Relaxed crystal structures

Ba2Sc3Sn2O2 (I4/mmm), relaxed in r2SCAN:
{"group": "I4/mmm", "cell": {"a": 4.491, "c": 21.14}, "sites": [["Ba", "4e", 0, 0, 0.4166], ["Sc", "2a", 0, 0, 0], ["Sc", "4d", 0, 0.5, 0.25], ["Sn", "4e", 0, 0, 0.1598], ["O", "4c", 0, 0.5, 0]]}

CsSc4Ir2Sn2 (P4/mmm), relaxed in r2SCAN:
{"group": "P4/mmm", "cell": {"a": 4.748, "c": 10.973}, "sites": [["Cs", "1b", 0, 0, 0.5], ["Sc", "4i", 0, 0.5, 0.1403], ["Sn", "2h", 0.5, 0.5, 0.2893], ["Ir", "1a", 0, 0, 0], ["Ir", "1c", 0.5, 0.5, 0]]}

RbSc2SnO2 (P-3m1), relaxed in r2SCAN:
{"group": "P-3m1", "cell": {"a": 3.362, "c": 10.821}, "sites": [["Rb", "1b", 0, 0, 0.5], ["Sc", "2d", "1/3", "2/3", 0.2149], ["Sn", "1a", 0, 0, 0], ["O", "2d", "2/3", "1/3", 0.3002]]}

NaSc2SnO2 (P-3m1), relaxed in r2SCAN:
{"group": "P-3m1", "cell": {"a": 3.304, "c": 9.793}, "sites": [["Na", "1b", 0, 0, 0.5], ["Sc", "2d", "1/3", "2/3", 0.2354], ["Sn", "1a", 0, 0, 0], ["O", "2d", "2/3", "1/3", 0.3385]]}

CsSc3Ir2Sn (I4/mmm), relaxed in r2SCAN:
{"group": "I4/mmm", "cell": {"a": 4.671, "c": 39.227}, "sites": [["Cs", "4e", 0, 0, 0.3258], ["Sc", "4c", 0, 0.5, 0], ["Sc", "8g", 0, 0.5, 0.0798], ["Ir", "4e", 0, 0, 0.0402], ["Ir", "4e", 0, 0, 0.4591], ["Sn", "4e", 0, 0, 0.1232]]}

CsSc3Pt2Sn (I4/mmm), relaxed in r2SCAN:
{"group": "I4/mmm", "cell": {"a": 4.715, "c": 33.084}, "sites": [["Cs", "4e", 0, 0, 0.2917], ["Sc", "4c", 0, 0.5, 0], ["Sc", "8g", 0, 0.5, 0.0978], ["Pt", "4e", 0, 0, 0.0485], ["Pt", "4e", 0, 0, 0.4497], ["Sn", "4e", 0, 0, 0.152]]}

CsSc3Ru2Sn (I4/mmm), relaxed in r2SCAN:
{"group": "I4/mmm", "cell": {"a": 4.657, "c": 32.396}, "sites": [["Cs", "4e", 0, 0, 0.2916], ["Sc", "4c", 0, 0.5, 0], ["Sc", "8g", 0, 0.5, 0.0948], ["Ru", "4e", 0, 0, 0.0495], ["Ru", "4e", 0, 0, 0.4509], ["Sn", "4e", 0, 0, 0.1507]]}

CsSc3Rh2Sn (I4/mmm), relaxed in r2SCAN:
{"group": "I4/mmm", "cell": {"a": 4.712, "c": 31.824}, "sites": [["Cs", "4e", 0, 0, 0.2913], ["Sc", "4c", 0, 0.5, 0], ["Sc", "8g", 0, 0.5, 0.0973], ["Rh", "4e", 0, 0, 0.0491], ["Rh", "4e", 0, 0, 0.4502], ["Sn", "4e", 0, 0, 0.151]]}

CsSc3Ru2Sn (I4/mmm), relaxed in PBEsol:
{"group": "I4/mmm", "cell": {"a": 4.605, "c": 32.018}, "sites": [["Cs", "4e", 0, 0, 0.2919], ["Sc", "4c", 0, 0.5, 0], ["Sc", "8g", 0, 0.5, 0.0952], ["Ru", "4e", 0, 0, 0.0499], ["Ru", "4e", 0, 0, 0.4508], ["Sn", "4e", 0, 0, 0.1519]]}

CsSc3Os2Sn (I4/mmm), relaxed in r2SCAN:
{"group": "I4/mmm", "cell": {"a": 4.659, "c": 32.538}, "sites": [["Cs", "4e", 0, 0, 0.2916], ["Sc", "4c", 0, 0.5, 0], ["Sc", "8g", 0, 0.5, 0.0943], ["Os", "4e", 0, 0, 0.0492], ["Os", "4e", 0, 0, 0.4509], ["Sn", "4e", 0, 0, 0.1509]]}

CsSc3RuRhSn (I4/mmm), relaxed in r2SCAN:
{"group": "I4/mmm", "cell": {"a": 4.672, "c": 32.19}, "sites": [["Cs", "4e", 0, 0, 0.2911], ["Sc", "4c", 0, 0.5, 0], ["Sc", "8g", 0, 0.5, 0.0965], ["Ru", "4e", 0, 0, 0.0498], ["Rh", "4e", 0, 0, 0.4504], ["Sn", "4e", 0, 0, 0.1506]]}

RbSc3Ru2Sn (I4/mmm), relaxed in r2SCAN:
{"group": "I4/mmm", "cell": {"a": 4.659, "c": 30.924}, "sites": [["Rb", "4e", 0, 0, 0.2897], ["Sc", "4c", 0, 0.5, 0], ["Sc", "8g", 0, 0.5, 0.0993], ["Ru", "4e", 0, 0, 0.0518], ["Ru", "4e", 0, 0, 0.4485], ["Sn", "4e", 0, 0, 0.1581]]}

CsSc3ReRuSn (I4/mmm), relaxed in r2SCAN:
{"group": "I4/mmm", "cell": {"a": 4.816, "c": 31.289}, "sites": [["Cs", "4e", 0, 0, 0.2904], ["Sc", "4c", 0, 0.5, 0], ["Sc", "8g", 0, 0.5, 0.0977], ["Re", "4e", 0, 0, 0.0398], ["Ru", "4e", 0, 0, 0.4486], ["Sn", "4e", 0, 0, 0.1513]]}

CsYSc3Ru3Sn (I-4m2), relaxed in r2SCAN:
{"group": "I-4m2", "cell": {"a": 4.704, "c": 38.662}, "sites": [["Cs", "4e", 0, 0, 0.2834], ["Y", "4f", 0, 0.5, 0.0418], ["Sc", "4f", 0, 0.5, 0.9578], ["Sc", "4f", 0, 0.5, 0.1241], ["Sc", "4f", 0, 0.5, 0.877], ["Ru", "2a", 0, 0, 0], ["Ru", "2b", 0, 0, 0.5], ["Ru", "4e", 0, 0, 0.0869], ["Ru", "4e", 0, 0, 0.4142], ["Sn", "4e", 0, 0, 0.1689]]}

CsSc3Ru2Sn (I4/mmm), relaxed in r2SCAN:
{"group": "I4/mmm", "cell": {"a": 4.68, "c": 76.202}, "sites": [["Cs", "4e", 0, 0, 0.3454], ["Cs", "4e", 0, 0, 0.2201], ["Sc", "8g", 0, 0.5, 0.026], ["Sc", "8g", 0, 0.5, 0.0657], ["Sc", "8g", 0, 0.5, 0.1058], ["Ru", "4e", 0, 0, 0.0442], ["Ru", "4e", 0, 0, 0.4559], ["Ru", "4e", 0, 0, 0.0864], ["Ru", "4e", 0, 0, 0.414], ["Sn", "2a", 0, 0, 0], ["Sn", "2b", 0, 0, 0.5], ["Sn", "4e", 0, 0, 0.1286]]}

CsSc3Ru2Sn (P4/nmm), relaxed in r2SCAN:
{"group": "P4/nmm", "origin": 1, "cell": {"a": 4.687, "c": 15.976}, "sites": [["Cs", "2c", 0, 0.5, 0.5836], ["Sc", "2a", 0, 0, 0], ["Sc", "4f", 0, 0, 0.191], ["Ru", "2c", 0, 0.5, 0.1009], ["Ru", "2c", 0, 0.5, 0.902], ["Sn", "2c", 0, 0.5, 0.3005]]}

CsSc3Ru2Sn (I4/mmm), no spin, relaxed in r2SCAN:
{"group": "I4/mmm", "cell": {"a": 4.682, "c": 76.069}, "sites": [["Cs", "4e", 0, 0, 0.3453], ["Cs", "4e", 0, 0, 0.2201], ["Sc", "8g", 0, 0.5, 0.026], ["Sc", "8g", 0, 0.5, 0.0658], ["Sc", "8g", 0, 0.5, 0.1059], ["Ru", "4e", 0, 0, 0.0443], ["Ru", "4e", 0, 0, 0.4559], ["Ru", "4e", 0, 0, 0.0866], ["Ru", "4e", 0, 0, 0.4139], ["Sn", "2a", 0, 0, 0], ["Sn", "2b", 0, 0, 0.5], ["Sn", "4e", 0, 0, 0.1288]]}
